Relaxed structures from a DFT study of these cases:
- an O vacancy with added 2 F near the interface of amorphous HfO2 on amorphous In2O3
- an O vacancy near the interface of amorphous HfO2 on amorphous In2O3

They can include metastable forms and reference structures, such as a clean host or a free molecule. Learned potentials proposed many of the starting structures, and made any amorphous part.

A periodic cell (F2Hf40In52O157, charge +1, net moment 1 μB), relaxed in r2SCAN:
251
Lattice="11 0 0 0 11 0 0 0 26.2338" pbc="T T T"
O 7.818 3.742 0.059
O 9.49 7.125 0.142
O 10.939 9.483 0.076
Hf 5.698 5.393 0.335
O 0.042 4.589 0.396
O 5.775 9.511 0.358
In 1.873 5.695 0.475
O 3.98 6.367 0.495
In 9.821 0.219 0.62
O 1.057 0.81 0.632
O 7.694 0.966 0.827
O 2.739 3.667 1.012
O 2.823 9.601 1.165
In 5.703 0.341 1.428
In 0.763 2.909 1.431
In 4.361 8.212 1.394
O 6.537 7.168 1.535
O 8.623 9.333 1.505
O 3.778 1.253 1.607
In 10.668 8.26 1.836
O 9.906 1.991 1.927
O 1.478 7.164 2.036
In 7.924 2.835 2.148
O 5.625 4.546 2.13
In 2.103 0.108 2.461
O 6.081 1.988 2.725
In 4.18 3.042 2.721
O 0.985 4.683 2.938
O 0.184 10.12 3.073
O 8.22 4.664 3.215
In 7.504 9.153 3.2
O 1.369 1.914 3.325
O 5.621 10.135 3.273
In 6.396 5.975 3.443
O 4.311 7.395 3.378
In 10.162 5.317 3.665
In 2.366 6.378 3.731
O 9.969 7.426 3.685
In 10.301 1.399 3.945
O 8.263 1.922 4.148
O 3.499 4.493 4.177
O 7.099 7.61 4.448
O 2.685 10.506 4.514
In 6.346 0.877 4.605
O 4.307 1.973 4.676
In 1.587 3.557 4.678
In 4.269 9.004 4.806
O 10.421 3.405 4.86
O 7.935 10.323 4.901
In 0.787 9.511 5.012
O 2.259 7.982 5.211
In 8.237 3.633 5.431
O 6.376 5.029 5.419
O 1.266 5.554 5.566
In 8.882 7.543 5.568
O 10.737 0.412 5.71
O 9.235 5.522 5.746
In 4.795 3.682 5.824
In 3.19 0.83 6.137
O 6.676 2.399 6.214
O 5.118 10.676 6.175
O 1.827 2.538 6.478
O 10.366 8.808 6.471
O 4.61 7.897 6.623
In 9.004 10.498 6.643
In 2.613 6.69 6.935
In 10.785 4.833 6.978
O 4.151 5.165 7.238
In 5.993 6.313 7.155
O 7.596 7.825 7.197
In 0.309 1.56 7.543
O 4.207 2.294 7.482
O 9.655 3.067 7.496
O 1.884 10.877 7.634
In 6.011 1.342 7.867
In 5.712 9.316 7.866
O 7.415 10.737 8.057
O 1.543 4.97 8.152
O 10.118 0.061 8.398
In 2.962 3.571 8.529
O 10.041 6.167 8.534
O 1.63 7.639 8.498
O 7.238 5.134 8.611
In 0.404 9.287 8.578
O 4.71 10.924 9.013
In 8.206 7.144 9.123
O 5.919 7.636 9.109
In 8.65 3.496 9.326
O 1.468 2.158 9.386
In 2.669 0.341 9.61
O 6.619 2.36 9.602
O 9.572 8.788 9.647
In 0.887 6.051 9.787
O 10.347 4.51 10.05
In 8.636 10.778 9.971
O 4 4.182 10.189
In 5.992 4.455 10.191
O 1.374 9.949 10.421
O 9.351 1.847 10.603
O 6.693 9.989 10.831
In 5.594 0.79 10.855
In 0.332 2.869 11.086
O 7.896 7.32 11.203
O 3.518 7.418 11.233
In 5.642 7.999 11.162
O 3.619 1.107 11.333
O 7.794 4.26 11.297
O 1.642 4.733 11.495
O 0.479 7.158 11.47
O 5.71 5.9 11.723
In 9.697 8.265 11.788
In 1.989 8.629 11.909
In 3.64 5.419 11.98
O 9.064 10.3 12.011
In 8.274 2.592 12.412
O 6.734 1.188 12.501
In 7.648 5.866 12.744
O 0.986 1.625 12.763
O 10.226 3.692 12.816
In 3.058 2.219 13.017
In 0.214 5.525 12.964
O 4.436 3.714 13.11
O 5.827 8.68 13.169
In 7.197 10.252 13.19
O 0.214 9.043 13.278
O 9.487 6.803 13.399
In 10.384 10.928 13.479
O 3.152 9.126 13.559
O 9.27 1.61 14.004
O 7.201 3.522 14.159
O 1.57 4.023 14.213
O 3.958 6.122 14.151
O 3.677 1.052 14.62
Hf 0.147 2.687 14.58
O 6.67 6.064 14.567
O 8.808 9.434 14.601
Hf 4.542 8.132 14.72
Hf 5.391 4.343 14.801
O 0.771 6.463 14.772
In 2.262 10.492 14.827
Hf 10.451 8.039 15.123
O 6.898 0.378 15.16
O 0.518 0.604 15.157
Hf 2.443 5.548 15.525
Hf 7.945 2.235 15.595
O 9.693 3.679 15.609
O 1.206 8.884 15.675
O 6.23 8.492 15.803
O 3.584 3.883 15.909
O 3.879 9.79 16.093
Hf 4.947 0.647 16.216
O 9.188 6.541 16.23
O 5.907 2.634 16.254
O 3.367 7.233 16.333
Hf 7.134 6.858 16.448
Hf 8.103 10.1 16.47
O 9.169 0.852 16.561
O 0.902 2.537 16.604
O 5.702 5.373 16.699
O 10.019 9.276 16.842
Hf 9.402 4.769 17.258
Hf 2.263 8.581 17.345
Hf 0.097 0.871 17.413
O 8.072 3.244 17.446
O 1.828 5.134 17.412
O 6.267 10.772 17.54
O 3.692 1.2 17.66
Hf 2.598 3.173 17.666
O 7.829 8.391 17.743
O 1.505 10.492 17.817
Hf 6.268 3.992 17.981
O 0.679 7.487 18.067
O 7.657 5.623 18.233
O 4.403 3.563 18.533
O 8.582 10.397 18.745
O 10.635 4.545 18.771
Hf 9.955 8.621 18.812
O 10.073 1.647 19.041
O 1.507 1.735 18.975
Hf 6.681 9.63 19.089
O 2.998 9.037 19.22
O 5.852 7.819 19.3
Hf 2.895 0.162 19.371
Hf 1.205 5.857 19.354
O 2.17 3.979 19.646
F 3.172 6.493 19.662
O 8.981 7.28 19.92
O 6.202 4.378 20.07
O 4.9 10.323 20.088
Hf 0.234 2.981 20.161
Hf 7.106 6.375 20.203
O 10.559 9.95 20.201
Hf 8.963 0.604 20.427
Hf 4.163 3.619 20.535
O 3.859 1.646 20.563
O 7.176 1.759 20.601
O 0.446 7.434 20.55
Hf 4.24 8.125 20.661
O 7.325 10.23 20.966
O 0.283 4.934 21.173
O 1.935 10.819 21.242
O 8.421 5.154 21.292
O 9.553 2.52 21.355
O 5.403 6.546 21.379
Hf 5.654 0.653 21.54
Hf 0.86 9.111 21.671
Hf 7.424 3.479 21.805
Hf 9.893 6.535 21.814
O 1.091 2.494 21.994
O 3.182 4.634 21.981
O 7.681 7.656 22.002
O 2.697 8.052 21.959
O 5.354 2.844 22.175
F 5.219 8.89 22.31
O 9.341 0.135 22.386
O 10.031 8.525 22.549
O 4.193 0.157 22.821
Hf 2.358 1.075 22.934
Hf 8.09 9.544 22.904
Hf 1.29 4.449 23.035
O 6.446 4.822 23.161
O 0.7 6.49 23.155
O 6.692 0.104 23.343
Hf 10.135 1.833 23.35
Hf 6.359 6.834 23.321
O 8.068 2.671 23.5
Hf 4.431 4.361 23.599
O 9.273 6.365 23.839
O 1.172 9.118 23.771
O 0.718 0.69 23.939
O 2.95 2.821 23.875
O 4.49 6.436 23.877
Hf 2.603 7.319 23.924
O 10.653 3.743 23.971
O 6.547 8.695 24.32
O 2.48 5.232 24.518
Hf 5.051 10.293 24.489
Hf 10.511 7.941 24.632
O 3.575 8.887 24.842
O 8.876 9.216 24.793
O 3.117 0.389 24.968
O 9.283 1.258 25.117
Hf 7.386 1.993 25.267
O 6.975 6.395 25.347
In 9.399 4.989 25.436
O 5.529 1.086 25.531
O 5.062 3.802 25.478
O 1.347 7.459 25.577
Hf 1.832 9.99 25.632
In 3.543 2.217 25.897
Hf 7.581 8.21 26.161

A periodic cell (F2Hf40In52O157, charge +2), relaxed in r2SCAN:
251
Lattice="11 0 0 0 11 0 0 0 26.2338" pbc="T T T"
O 7.82 3.744 0.054
O 10.946 9.475 0.089
O 9.489 7.123 0.153
Hf 5.696 5.401 0.348
O 5.778 9.521 0.349
O 0.051 4.582 0.404
In 1.898 5.676 0.457
O 3.981 6.383 0.499
In 9.807 0.206 0.605
O 1.073 0.792 0.626
O 7.698 0.964 0.814
O 2.738 3.664 1.01
O 2.803 9.555 1.2
In 5.718 0.345 1.43
In 0.769 2.882 1.401
In 4.4 8.219 1.418
O 6.531 7.183 1.544
O 8.621 9.339 1.509
O 3.786 1.246 1.604
O 9.912 1.975 1.9
In 10.646 8.281 1.854
In 7.936 2.837 2.143
O 5.602 4.557 2.141
O 1.439 7.11 2.057
In 2.119 0.112 2.47
O 6.091 1.993 2.717
In 4.177 3.037 2.729
O 0.979 4.737 2.929
O 8.219 4.686 3.146
O 0.189 10.14 3.085
In 7.51 9.143 3.214
O 1.391 1.947 3.297
O 5.625 10.122 3.256
O 4.301 7.402 3.392
In 6.428 5.958 3.454
In 10.13 5.338 3.648
O 9.954 7.447 3.686
In 2.387 6.394 3.777
In 10.31 1.379 3.909
O 8.277 1.938 4.141
O 3.482 4.487 4.184
O 7.11 7.6 4.459
O 2.695 10.515 4.502
In 6.35 0.88 4.595
O 4.32 1.974 4.67
In 1.571 3.574 4.688
O 10.429 3.405 4.762
In 4.275 9.009 4.819
O 7.941 10.345 4.889
In 0.803 9.546 5.039
O 2.257 8 5.238
O 6.393 5.008 5.42
In 8.271 3.602 5.479
O 1.263 5.565 5.566
In 8.895 7.545 5.598
O 10.738 0.442 5.697
O 9.232 5.512 5.699
In 4.801 3.678 5.827
In 3.203 0.833 6.132
O 6.683 2.38 6.206
O 5.128 10.665 6.154
O 1.838 2.541 6.464
O 10.363 8.841 6.464
O 4.613 7.884 6.624
In 9.004 10.53 6.635
In 10.762 4.927 7.016
In 2.63 6.699 6.969
In 6.005 6.304 7.149
O 4.167 5.159 7.245
O 7.571 7.857 7.184
O 9.641 3.1 7.422
In 0.322 1.57 7.532
O 4.211 2.292 7.478
O 1.885 10.855 7.586
In 5.742 9.299 7.847
In 6.015 1.332 7.854
O 1.562 4.992 8.14
O 7.424 10.738 8.062
O 10.127 0.079 8.383
O 10.075 6.365 8.41
In 2.96 3.57 8.531
O 1.66 7.649 8.54
O 7.274 5.128 8.593
In 0.374 9.259 8.562
O 4.725 10.903 8.98
In 8.241 7.153 9.093
O 5.93 7.617 9.103
In 8.683 3.478 9.318
O 1.502 2.124 9.366
In 2.677 0.298 9.561
O 6.631 2.358 9.583
O 9.556 8.831 9.671
In 0.768 6.026 9.757
O 10.443 4.344 9.989
In 8.649 10.791 9.98
O 4.023 4.135 10.195
In 6.012 4.453 10.161
O 1.358 9.944 10.396
O 9.327 1.806 10.608
In 5.605 0.786 10.811
O 6.682 9.976 10.847
In 0.356 2.83 11.09
In 5.655 7.987 11.145
O 7.901 7.301 11.189
O 3.63 1.027 11.304
O 7.811 4.25 11.284
O 3.533 7.429 11.252
O 1.652 4.74 11.504
O 0.448 7.144 11.458
O 5.707 5.883 11.71
In 9.679 8.271 11.788
In 1.958 8.617 11.871
In 3.637 5.404 11.95
O 9.024 10.295 12.047
In 8.274 2.573 12.401
O 6.695 1.204 12.493
In 7.65 5.844 12.721
O 1.048 1.669 12.779
O 10.216 3.681 12.834
In 3.116 2.163 12.957
In 0.227 5.513 12.956
O 4.42 3.706 13.112
O 5.788 8.671 13.168
In 7.138 10.258 13.164
O 0.187 9.021 13.283
O 9.479 6.781 13.403
O 3.078 9.091 13.567
In 10.275 10.848 13.606
O 9.258 1.603 14.01
O 7.19 3.488 14.165
O 3.959 6.107 14.159
O 1.516 4.089 14.251
O 6.676 6.027 14.549
O 3.696 1.028 14.603
Hf 0.15 2.688 14.554
O 8.778 9.408 14.617
Hf 4.489 8.109 14.694
Hf 5.379 4.318 14.795
O 0.793 6.509 14.759
In 2.235 10.506 14.794
Hf 10.399 7.96 15.105
O 6.89 0.357 15.158
O 0.509 0.614 15.164
Hf 2.435 5.537 15.526
Hf 7.943 2.224 15.6
O 9.681 3.635 15.634
O 1.098 8.947 15.721
O 6.178 8.453 15.776
O 3.575 3.868 15.91
O 3.821 9.793 16.101
Hf 4.933 0.642 16.218
O 9.162 6.484 16.204
O 5.897 2.614 16.26
O 3.317 7.255 16.313
Hf 7.111 6.822 16.416
Hf 8.08 10.093 16.473
O 9.181 0.808 16.565
O 0.923 2.555 16.595
O 5.684 5.355 16.693
O 9.954 9.111 16.865
Hf 9.388 4.743 17.269
Hf 2.276 8.62 17.347
Hf 0.102 0.928 17.43
O 1.841 5.138 17.424
O 8.059 3.217 17.465
O 6.269 10.769 17.543
O 3.666 1.177 17.66
Hf 2.602 3.184 17.672
O 7.753 8.39 17.684
O 1.412 10.479 17.888
Hf 6.261 3.982 17.986
O 0.726 7.489 18.081
O 7.646 5.619 18.226
O 4.41 3.528 18.543
O 10.642 4.558 18.773
O 8.614 10.351 18.755
Hf 10.058 8.621 18.902
O 10.062 1.671 19.045
O 1.505 1.758 18.984
Hf 6.693 9.636 19.103
O 3.026 9.057 19.203
O 5.863 7.831 19.309
Hf 2.89 0.177 19.391
Hf 1.221 5.866 19.354
O 2.181 3.996 19.656
F 3.179 6.513 19.675
O 8.968 7.317 19.903
O 6.198 4.388 20.072
O 4.913 10.333 20.101
Hf 0.233 3.003 20.172
Hf 7.106 6.377 20.203
O 10.569 9.995 20.271
Hf 8.971 0.606 20.439
Hf 4.166 3.622 20.544
O 0.418 7.487 20.532
O 3.852 1.65 20.582
O 7.183 1.766 20.604
Hf 4.245 8.142 20.669
O 7.337 10.24 20.977
O 0.29 4.964 21.174
O 8.434 5.165 21.278
O 1.949 10.824 21.258
O 9.56 2.531 21.361
O 5.408 6.563 21.375
Hf 5.664 0.663 21.554
Hf 0.871 9.132 21.718
Hf 7.434 3.488 21.804
Hf 9.886 6.556 21.829
O 1.1 2.516 21.998
O 3.191 4.645 21.987
O 7.698 7.655 22.009
O 2.698 8.066 21.964
O 5.363 2.849 22.18
F 5.226 8.894 22.32
O 9.332 0.157 22.404
O 10.032 8.54 22.574
O 4.2 0.162 22.83
Hf 2.371 1.092 22.942
Hf 8.098 9.556 22.92
Hf 1.296 4.466 23.034
O 0.708 6.513 23.149
O 6.452 4.837 23.151
Hf 6.364 6.847 23.326
O 6.7 0.119 23.355
Hf 10.145 1.849 23.354
O 8.078 2.694 23.502
Hf 4.442 4.37 23.602
O 9.283 6.368 23.848
O 1.178 9.124 23.8
O 0.725 0.699 23.929
O 2.965 2.83 23.883
O 4.493 6.446 23.871
Hf 2.611 7.33 23.937
O 10.666 3.761 23.982
O 6.56 8.705 24.321
O 2.485 5.241 24.519
Hf 5.056 10.3 24.498
Hf 10.514 7.944 24.654
O 8.884 9.229 24.813
O 3.58 8.892 24.855
O 3.121 0.389 24.979
O 9.293 1.27 25.114
Hf 7.391 1.997 25.26
In 9.396 4.993 25.449
O 6.972 6.403 25.352
O 5.529 1.098 25.531
O 5.066 3.818 25.481
O 1.351 7.448 25.593
Hf 1.844 9.991 25.655
In 3.566 2.22 25.899
Hf 7.58 8.216 26.166

A periodic cell (F2Hf40In52O157), relaxed in r2SCAN:
251
Lattice="11 0 0 0 11 0 0 0 26.2338" pbc="T T T"
O 7.828 3.709 0.026
O 9.481 7.124 0.14
O 10.939 9.48 0.076
Hf 5.653 5.421 0.34
O 5.766 9.524 0.343
O 0.037 4.591 0.381
In 1.856 5.708 0.507
O 3.949 6.407 0.49
In 9.823 0.215 0.619
O 1.059 0.817 0.615
O 7.7 0.948 0.815
O 2.733 3.679 1.004
O 2.821 9.617 1.155
In 5.703 0.351 1.423
In 0.76 2.921 1.429
In 4.36 8.235 1.425
O 6.507 7.189 1.531
O 8.617 9.326 1.508
O 3.776 1.265 1.602
O 9.902 1.991 1.904
In 10.661 8.277 1.852
O 1.474 7.197 2.048
In 7.924 2.848 2.132
O 5.588 4.576 2.13
In 2.101 0.126 2.454
O 6.077 2.009 2.697
In 4.165 3.054 2.726
O 0.987 4.714 2.916
O 8.232 4.718 3.072
O 0.169 10.156 3.068
In 7.505 9.162 3.218
O 1.376 1.939 3.307
O 5.619 10.141 3.256
In 6.454 5.957 3.441
O 4.283 7.423 3.393
In 10.143 5.324 3.637
O 9.976 7.445 3.696
In 2.346 6.404 3.757
In 10.293 1.405 3.918
O 8.248 1.958 4.133
O 3.482 4.496 4.186
O 7.125 7.603 4.445
O 2.679 10.53 4.498
In 6.335 0.897 4.596
O 4.324 1.977 4.671
In 1.555 3.587 4.683
O 10.407 3.404 4.787
In 4.251 9.016 4.824
O 7.924 10.367 4.89
In 0.785 9.554 5.017
O 2.242 8.014 5.237
O 6.397 5.007 5.413
In 8.279 3.583 5.516
O 1.243 5.582 5.557
In 8.907 7.539 5.605
O 10.724 0.453 5.697
O 9.208 5.506 5.674
In 4.794 3.691 5.822
In 3.19 0.843 6.137
O 6.677 2.374 6.229
O 5.099 10.668 6.166
O 10.355 8.866 6.45
O 1.83 2.544 6.458
O 4.604 7.895 6.627
In 8.99 10.537 6.637
In 10.737 4.95 7.012
In 2.608 6.715 6.968
In 6 6.316 7.149
O 4.159 5.176 7.232
O 7.559 7.873 7.168
O 9.625 3.108 7.435
In 0.314 1.583 7.533
O 4.202 2.311 7.481
O 1.879 10.879 7.613
In 5.998 1.353 7.894
In 5.718 9.314 7.861
O 1.553 5.012 8.127
O 7.404 10.749 8.059
O 10.072 6.452 8.319
O 10.114 0.093 8.382
In 2.954 3.599 8.532
O 7.272 5.132 8.592
O 1.691 7.689 8.553
In 0.377 9.272 8.563
O 4.706 10.928 9.023
In 8.26 7.166 9.071
O 5.937 7.634 9.104
In 8.7 3.5 9.341
O 1.498 2.151 9.365
In 2.663 0.336 9.601
O 6.619 2.361 9.625
In 0.703 6.065 9.705
O 9.562 8.854 9.675
O 10.447 4.366 10.002
In 8.624 10.801 9.979
O 4.032 4.186 10.174
In 6.025 4.463 10.175
O 1.345 9.973 10.431
O 9.326 1.805 10.621
O 6.686 9.999 10.848
In 5.577 0.799 10.882
In 0.357 2.874 11.086
O 7.921 7.307 11.172
In 5.68 8.002 11.156
O 3.598 1.117 11.349
O 7.827 4.258 11.298
O 3.57 7.44 11.256
O 0.471 7.153 11.443
O 1.672 4.728 11.534
O 5.731 5.894 11.719
In 9.696 8.273 11.788
In 3.652 5.422 11.945
In 1.998 8.613 11.866
O 9.05 10.296 12.042
In 8.282 2.581 12.418
O 6.726 1.188 12.524
O 0.968 1.596 12.744
In 7.67 5.867 12.727
O 10.235 3.681 12.87
In 0.227 5.514 12.937
In 3.047 2.247 13.037
O 4.459 3.712 13.104
O 5.841 8.67 13.182
In 7.209 10.25 13.209
O 0.213 9.05 13.272
In 10.486 10.99 13.345
O 9.503 6.797 13.391
O 3.138 9.112 13.547
O 9.27 1.575 14.008
O 7.211 3.505 14.167
O 1.612 3.951 14.223
O 3.974 6.106 14.153
O 3.672 1.048 14.621
Hf 0.135 2.679 14.592
O 6.702 6.047 14.559
O 8.761 9.335 14.641
Hf 4.533 8.114 14.701
Hf 5.404 4.336 14.789
O 0.78 6.434 14.753
In 2.259 10.476 14.819
O 0.517 0.59 15.142
Hf 10.446 8.037 15.108
O 6.901 0.36 15.168
Hf 2.45 5.529 15.515
Hf 7.948 2.219 15.598
O 9.693 3.66 15.633
O 1.207 8.861 15.671
O 6.183 8.456 15.832
O 3.601 3.871 15.918
O 3.868 9.78 16.09
Hf 4.945 0.632 16.21
O 9.211 6.533 16.239
O 5.912 2.618 16.256
O 3.359 7.213 16.328
Hf 7.141 6.849 16.431
Hf 8.116 10.086 16.467
O 9.169 0.843 16.57
O 0.901 2.513 16.619
O 5.71 5.368 16.69
O 10.045 9.299 16.855
Hf 9.401 4.762 17.267
Hf 2.269 8.567 17.337
Hf 0.096 0.84 17.406
O 1.826 5.116 17.405
O 8.069 3.233 17.456
O 6.265 10.755 17.539
O 3.701 1.187 17.663
Hf 2.602 3.157 17.66
O 7.844 8.382 17.736
O 1.523 10.48 17.813
Hf 6.265 3.985 17.973
O 0.685 7.475 18.073
O 7.656 5.618 18.231
O 4.406 3.548 18.536
O 10.637 4.534 18.777
Hf 9.961 8.61 18.807
O 8.582 10.385 18.755
O 10.083 1.628 19.038
O 1.515 1.715 18.983
Hf 6.684 9.619 19.084
O 3.005 9.018 19.219
O 5.858 7.808 19.304
Hf 2.901 0.147 19.368
Hf 1.21 5.844 19.352
O 2.172 3.965 19.641
F 3.178 6.475 19.666
O 8.987 7.265 19.919
O 6.204 4.371 20.067
O 4.904 10.316 20.085
Hf 0.243 2.965 20.155
Hf 7.11 6.365 20.2
O 10.569 9.935 20.196
Hf 8.965 0.595 20.424
Hf 4.166 3.607 20.535
O 3.861 1.634 20.569
O 7.179 1.749 20.599
O 0.455 7.419 20.556
Hf 4.244 8.112 20.665
O 7.323 10.223 20.968
O 0.29 4.923 21.173
O 1.945 10.802 21.244
O 9.559 2.509 21.346
O 8.423 5.144 21.293
O 5.41 6.536 21.386
Hf 5.659 0.64 21.539
Hf 0.865 9.098 21.673
Hf 7.426 3.469 21.802
Hf 9.897 6.524 21.813
O 1.094 2.482 21.992
O 3.185 4.626 21.976
O 7.683 7.649 21.999
O 2.702 8.037 21.965
O 5.359 2.835 22.174
F 5.224 8.892 22.301
O 9.349 0.122 22.38
O 10.031 8.514 22.547
O 4.202 0.152 22.822
Hf 2.369 1.068 22.928
Hf 8.093 9.535 22.904
Hf 1.293 4.441 23.037
O 6.452 4.807 23.167
O 0.694 6.479 23.16
Hf 10.146 1.823 23.34
Hf 6.375 6.818 23.326
O 6.702 0.1 23.352
O 8.081 2.655 23.486
Hf 4.431 4.361 23.599
O 9.26 6.357 23.836
O 1.167 9.105 23.772
O 0.73 0.675 23.931
O 2.949 2.819 23.869
O 4.502 6.434 23.884
Hf 2.604 7.312 23.936
O 10.655 3.732 23.965
O 6.549 8.684 24.317
O 2.486 5.229 24.511
Hf 5.055 10.288 24.499
Hf 10.507 7.931 24.636
O 3.569 8.892 24.833
O 8.875 9.21 24.791
O 3.122 0.393 24.964
O 9.295 1.231 25.099
Hf 7.399 1.964 25.25
In 9.383 4.983 25.436
O 6.971 6.385 25.359
O 5.527 1.095 25.524
O 5.038 3.823 25.484
O 1.339 7.447 25.578
Hf 1.827 10.001 25.625
In 3.54 2.224 25.897
Hf 7.576 8.206 26.167

A periodic cell (F2Hf40In52O157), relaxed in r2SCAN:
251
Lattice="11 0 0 0 11 0 0 0 26.2338" pbc="T T T"
O 10.848 9.489 0.02
O 9.517 7.123 0.242
Hf 7.7 8.105 0.219
O 5.799 9.399 0.311
O 0.009 4.567 0.415
Hf 5.73 5.392 0.374
In 1.86 5.654 0.484
O 3.996 6.34 0.48
In 9.806 0.235 0.646
O 1.038 0.837 0.584
O 7.711 0.891 0.747
O 2.725 3.657 1.018
O 2.719 9.679 1.115
In 4.162 8.224 1.306
In 5.724 0.293 1.424
In 0.754 2.913 1.442
O 3.776 1.239 1.624
O 6.659 7.006 1.612
O 8.653 9.338 1.648
O 9.889 1.984 1.912
In 10.759 8.287 1.873
O 1.591 7.212 2.003
In 7.907 2.849 2.078
O 5.61 4.54 2.165
In 2.101 0.146 2.471
O 6.095 1.969 2.664
In 4.188 3.038 2.728
O 1.011 4.739 2.917
O 8.258 4.672 3.116
O 0.206 10.141 3.062
O 1.36 1.945 3.309
O 4.286 7.488 3.313
In 7.527 9.182 3.344
O 5.655 10.161 3.28
In 6.503 5.921 3.481
In 10.161 5.322 3.643
O 10.058 7.443 3.721
In 2.381 6.403 3.751
In 10.28 1.423 3.94
O 8.244 1.966 4.116
O 3.501 4.504 4.187
O 7.177 7.574 4.497
O 2.689 10.541 4.505
In 6.341 0.923 4.599
O 4.337 1.99 4.669
In 1.574 3.597 4.685
O 10.429 3.405 4.794
In 4.26 9.026 4.8
In 0.805 9.557 5.03
O 7.927 10.411 4.955
O 2.263 8.011 5.224
O 6.409 5.008 5.437
In 8.286 3.584 5.501
O 1.258 5.582 5.563
O 10.734 0.445 5.696
O 9.231 5.49 5.683
In 8.967 7.516 5.654
In 4.798 3.701 5.834
In 3.205 0.845 6.147
O 6.683 2.387 6.23
O 5.107 10.682 6.167
O 1.84 2.541 6.454
O 10.388 8.87 6.469
O 4.627 7.904 6.598
In 9.011 10.531 6.678
In 10.753 4.925 7.026
In 2.619 6.716 6.965
O 4.171 5.188 7.24
In 6.013 6.333 7.16
O 7.59 7.886 7.189
O 9.63 3.089 7.431
In 0.327 1.577 7.536
O 4.212 2.32 7.48
O 1.887 10.876 7.612
In 6.007 1.354 7.888
In 5.725 9.322 7.857
O 1.567 5.008 8.13
O 7.41 10.756 8.072
O 10.095 6.465 8.3
O 10.132 0.092 8.403
In 2.959 3.594 8.541
O 7.283 5.136 8.59
O 1.712 7.687 8.557
In 0.386 9.26 8.584
O 4.706 10.933 9.011
In 8.28 7.155 9.079
O 5.918 7.63 9.087
In 8.694 3.482 9.338
O 1.502 2.148 9.366
In 2.664 0.328 9.604
O 6.627 2.365 9.616
In 0.716 6.062 9.708
O 9.566 8.854 9.687
O 10.445 4.361 9.973
In 8.62 10.796 9.994
O 4.038 4.169 10.18
In 6.03 4.465 10.169
O 1.345 9.972 10.441
O 9.327 1.797 10.63
O 6.687 9.996 10.823
In 5.581 0.793 10.873
In 0.35 2.878 11.081
In 5.676 8 11.139
O 7.911 7.3 11.163
O 3.601 1.105 11.343
O 7.828 4.258 11.293
O 3.562 7.437 11.264
O 0.452 7.162 11.436
O 1.656 4.743 11.511
O 5.726 5.891 11.708
In 9.677 8.27 11.805
In 3.647 5.409 11.941
In 1.987 8.606 11.877
O 9.033 10.287 12.062
In 8.274 2.585 12.422
O 6.728 1.183 12.513
O 0.961 1.593 12.736
In 7.65 5.864 12.731
O 10.225 3.678 12.86
In 0.194 5.519 12.918
In 3.045 2.222 13.032
O 4.457 3.685 13.102
O 5.842 8.672 13.154
In 7.2 10.253 13.233
In 10.49 0 13.327
O 0.2 9.05 13.295
O 9.475 6.796 13.39
O 3.124 9.122 13.551
O 9.265 1.579 14.014
O 3.98 6.071 14.102
O 7.207 3.521 14.16
O 1.597 3.943 14.196
O 3.651 1.027 14.616
Hf 0.122 2.672 14.596
O 6.684 6.055 14.565
O 0.756 6.46 14.708
Hf 4.518 8.092 14.662
O 8.74 9.318 14.685
Hf 5.388 4.345 14.783
In 2.238 10.455 14.851
O 0.492 0.573 15.138
Hf 10.437 8.057 15.139
O 6.891 0.377 15.155
Hf 2.408 5.526 15.461
Hf 7.931 2.232 15.601
O 9.691 3.672 15.637
O 1.185 8.863 15.734
O 6.135 8.454 15.82
O 3.593 3.893 15.92
O 3.84 9.78 16.126
Hf 4.921 0.636 16.208
O 9.202 6.562 16.246
O 3.285 7.237 16.172
O 5.899 2.632 16.252
Hf 7.121 6.877 16.437
Hf 8.084 10.105 16.496
O 9.135 0.87 16.596
O 0.898 2.475 16.601
O 5.682 5.389 16.7
O 10.033 9.399 16.917
Hf 9.389 4.785 17.26
O 1.692 5.082 17.305
Hf 0.08 0.806 17.402
Hf 2.309 8.542 17.372
O 8.043 3.273 17.452
O 6.248 10.75 17.496
O 3.655 1.203 17.634
Hf 2.58 3.172 17.628
O 7.805 8.403 17.743
O 1.502 10.457 17.869
Hf 6.239 4.011 17.979
O 0.628 7.511 18.055
O 7.633 5.649 18.242
O 4.412 3.455 18.554
F 3.18 6.765 18.662
O 10.607 4.551 18.786
Hf 9.95 8.652 18.84
O 8.484 10.406 18.823
O 10.082 1.626 19.046
O 1.509 1.758 18.974
Hf 6.573 9.678 19.123
Hf 1.183 5.874 19.275
O 5.765 7.861 19.33
O 3.067 9.136 19.259
Hf 2.904 0.205 19.379
O 2.19 4.024 19.585
O 8.968 7.279 19.905
O 4.957 10.691 19.933
Hf 0.242 2.988 20.145
O 6.137 4.458 20.087
Hf 7.101 6.417 20.2
O 10.499 9.987 20.25
Hf 8.962 0.615 20.427
Hf 4.16 3.581 20.548
O 0.395 7.532 20.531
Hf 3.928 7.721 20.466
O 7.211 1.794 20.597
O 3.695 1.674 20.79
F 2.59 6.247 20.771
O 7.197 10.23 21.068
O 0.239 4.941 21.163
O 1.875 10.84 21.223
O 8.418 5.156 21.253
O 9.585 2.517 21.355
O 5.383 6.688 21.427
Hf 5.655 0.737 21.561
Hf 0.836 9.156 21.712
Hf 7.463 3.495 21.824
Hf 9.877 6.567 21.793
O 1.098 2.506 21.993
O 3.204 4.441 22.044
O 7.75 7.572 22.019
O 2.844 8.328 22.045
O 5.424 2.796 22.177
O 9.315 0.147 22.395
O 9.986 8.548 22.617
O 4.253 10.953 22.764
Hf 2.466 1.085 22.853
Hf 8.041 9.561 22.893
Hf 1.294 4.486 22.982
O 6.416 4.818 23.138
O 0.745 6.55 23.067
Hf 10.22 1.813 23.305
Hf 6.36 6.838 23.34
O 6.792 0.33 23.543
O 8.198 2.816 23.54
O 6.127 8.864 23.626
Hf 4.426 4.365 23.657
O 4.453 6.443 23.839
O 1.121 9.085 23.817
O 0.803 0.641 23.86
O 3.023 2.773 23.914
O 9.34 6.268 23.879
O 10.762 3.686 24
Hf 2.582 7.353 23.952
O 2.463 5.232 24.495
Hf 4.999 10.301 24.557
Hf 10.456 7.895 24.665
O 8.574 9.008 24.801
O 3.132 0.401 24.894
O 9.343 1.165 25.048
O 3.502 8.89 24.963
Hf 7.408 1.787 25.112
O 6.859 6.571 25.336
In 9.416 4.776 25.357
O 5.034 3.835 25.522
O 5.482 1.084 25.62
O 1.257 7.354 25.57
Hf 1.741 10.113 25.563
In 3.554 2.21 25.921
O 7.79 3.679 26.228
